Relaxed surfaces of BaCdSiSe4 (Ama2)

Miller indices refer to the conventional cell with roughly a = 11.2 Å, b = 11.1 Å, c = 6.7 Å. A slab's termination, or an adsorbate's site, needn't be the most stable one. Unless it was free, the lattice is the bulk crystal's, which may come from another functional.

A (110) slab (6 Ba, 6 Cd, 24 Se and 6 Si atoms), relaxed in r2SCAN+rVV10 with the first 14 atoms held:
42
Lattice="6.6785 0 0 0 15.6456 0 0 0 26.5716" pbc="T T F"
Se 5.395 10.806 11.81
Se 1.588 13.351 11.831
Se 5.395 2.606 12.197
Se 1.313 5.215 12.153
Cd 3.801 4.749 12.63
Si 0.078 12.182 13.03
Ba 3.3 0.199 13.286
Ba 6.639 8.021 13.286
Si 0.078 3.861 13.541
Cd 3.801 11.294 13.941
Se 1.313 10.828 14.419
Se 5.395 13.437 14.375
Se 1.588 2.692 14.741
Se 5.395 5.237 14.761
Se 2.326 14.615 7.837
Se 5.211 1.424 7.944
Se 4.524 9.072 8.105
Se 1.851 6.447 8.226
Si 3.664 0.284 9.142
Cd 6.662 8.076 9.201
Cd 0.364 15.565 9.361
Ba 0.039 3.884 9.462
Si 3.24 7.755 9.462
Ba 3.315 11.954 9.531
Se 2.243 1.612 10.397
Se 4.889 14.605 10.58
Se 4.803 6.56 10.703
Se 1.913 9.121 10.747
Se 1.913 6.921 15.824
Se 4.803 9.482 15.868
Se 4.889 1.438 15.992
Se 2.243 14.431 16.175
Ba 3.315 4.089 17.041
Si 3.24 8.288 17.109
Ba 0.039 12.159 17.109
Cd 0.364 0.478 17.21
Si 3.664 0.113 17.429
Cd 6.662 7.967 17.37
Se 1.851 9.596 18.346
Se 4.524 6.971 18.467
Se 5.211 14.619 18.628
Se 2.326 1.428 18.735

A (100) slab (4 Ba, 4 Cd, 16 Se and 4 Si atoms), relaxed in r2SCAN+rVV10:
28
Lattice="6.6785 0 0 0 10.9217 0 0 0 27.0026" pbc="T T F"
Ba 6.292 0.313 8.624
Se 5.444 8.08 8.849
Se 2.093 2.295 8.892
Se 4.677 4.219 10.396
Se 1.738 6.313 10.467
Cd 0.552 3.906 10.657
Si 0.154 7.906 10.663
Si 3.39 2.363 10.776
Cd 3.749 8.814 10.779
Se 1.382 9.844 10.796
Se 4.697 0.574 11.233
Se 1.964 2.646 12.541
Se 5.533 7.891 12.552
Ba 3.474 5.452 13.296
Ba 0.134 0.009 13.707
Se 5.303 2.815 14.461
Se 2.194 8.491 14.451
Se 1.358 4.887 15.769
Si 0.051 3.098 16.226
Se 4.721 6.539 16.207
Cd 0.41 7.569 16.223
Cd 3.891 1.555 16.346
Si 3.494 8.476 16.34
Se 5.077 10.069 16.535
Se 1.338 1.242 16.607
Se 5.433 3.166 18.11
Se 2.104 8.303 18.154
Ba 2.953 5.148 18.378

A (110) slab (10 Ba, 10 Cd, 40 Se and 10 Si atoms), relaxed in r2SCAN+rVV10 with the first 26 atoms held:
70
Lattice="6.6785 0 0 0 15.6456 0 0 0 34.3919" pbc="T T F"
Si 0.078 3.861 13.541
Cd 3.801 11.294 13.941
Se 1.313 10.828 14.419
Se 5.395 13.437 14.375
Se 1.588 2.692 14.741
Se 5.395 5.237 14.761
Se 2.056 6.994 15.72
Se 4.927 9.539 15.741
Se 4.652 1.403 16.063
Se 2.056 14.44 16.107
Cd 0.461 0.937 16.541
Si 3.418 8.37 16.941
Ba 3.3 4.209 17.196
Ba 6.639 12.032 17.196
Si 3.418 0.049 17.451
Cd 0.461 7.482 17.851
Se 4.652 7.016 18.329
Se 2.056 9.625 18.285
Se 2.056 1.425 18.672
Se 4.927 14.525 18.651
Se 5.395 3.182 19.63
Se 1.588 5.727 19.651
Se 5.395 10.628 20.017
Se 1.313 13.236 19.973
Cd 3.801 12.77 20.451
Si 0.078 4.558 20.851
Se 2.322 14.607 7.833
Se 5.192 1.445 7.925
Se 4.52 9.057 8.117
Se 1.837 6.449 8.244
Si 3.654 0.291 9.125
Cd 6.653 8.083 9.244
Cd 0.354 15.588 9.317
Ba 0.022 3.908 9.445
Si 3.239 7.744 9.48
Ba 3.33 11.934 9.564
Se 2.233 1.622 10.384
Se 4.893 14.618 10.552
Se 4.791 6.54 10.723
Se 1.918 9.111 10.771
Se 5.407 10.785 11.837
Se 1.519 13.411 11.785
Se 5.393 2.622 12.189
Se 1.301 5.238 12.152
Cd 3.769 4.706 12.676
Si 0.115 12.211 13.021
Ba 3.298 0.132 13.23
Ba 6.627 8.039 13.323
Ba 6.627 0.38 21.069
Ba 3.298 8.287 21.162
Si 0.115 11.854 21.371
Cd 3.769 3.713 21.716
Se 1.301 3.18 22.24
Se 5.393 5.796 22.203
Se 1.519 10.653 22.607
Se 5.407 13.279 22.555
Se 1.918 14.953 23.62
Se 4.791 1.879 23.669
Se 4.893 9.446 23.84
Se 2.233 6.797 24.008
Ba 3.33 12.13 24.828
Si 3.239 0.674 24.911
Ba 0.022 4.511 24.947
Cd 6.653 0.336 25.148
Cd 0.354 8.477 25.075
Si 3.654 8.127 25.267
Se 1.837 1.97 26.148
Se 4.52 15.007 26.275
Se 5.192 6.973 26.467
Se 2.322 9.457 26.559
